P8O9 (R-3m)

P8O9 was modelled from Sb8S9 (R-3m; itself a constructed crystal) by replacing Sb by P, then replacing S by O.

The geometry is from r2SCAN+D3(BJ) (VASP, 520 eV cutoff) under symmetry constraints. Values from rev-vdW-DF2 (VASP) follow a separate relaxation.

Computing times, on virtual CPUs of a shared Intel Xeon server
Method | k-points | One run
r2SCAN+D3(BJ) (VASP) | 13×13×13 | 4.4 min on 16 CPUs
rev-vdW-DF2 (VASP) | 13×13×13 | 2.9 min on 16 CPUs
One run is the wall time to compute the 17-atom cell from scratch, at fixed geometry with those k-points, plus any analysis of its bands, orbitals and charges, which differs between methods.

A machine-learned potential finds that this structure, once disturbed, distorts and gains at least 776 meV per atom. The formation energy's elemental references include orthorhombic P. The density of states is a broadened average over interpolated bands, and can be 20% or more from the value at the Fermi level itself.

The crystal is trigonal (R-3m). Its primitive cell in POSCAR format:
P8O9
1.0
0 0 -3.0691
-2.658 0 -1.5346
0.886 26.2485 1.5346
O P
9 8
Direct
0 0 0
0.0617 0.0617 0.1851
0.9383 0.9383 0.8149
0.2429 0.2429 0.7286
0.7571 0.7571 0.2714
0.3046 0.3046 0.9137
0.6954 0.6954 0.0863
0.4526 0.4526 0.3577
0.5474 0.5474 0.6423
0.1083 0.1083 0.3249
0.8917 0.8917 0.6751
0.1747 0.1747 0.524
0.8253 0.8253 0.476
0.3512 0.3512 0.0536
0.6488 0.6488 0.9464
0.4059 0.4059 0.2177
0.5941 0.5941 0.7823

Property | r2SCAN+D3(BJ) | rev-vdW-DF2
Formation energy (eV/atom) | −0.308 | −0.510
Volume per atom (Å³) | 12.60 | 12.75
Density of states within 0.4 eV of E_F (states/eV per atom) | 0.21 | 0.20

It has no band gap in r2SCAN+D3(BJ), and the states at the Fermi level are mainly O p and P s.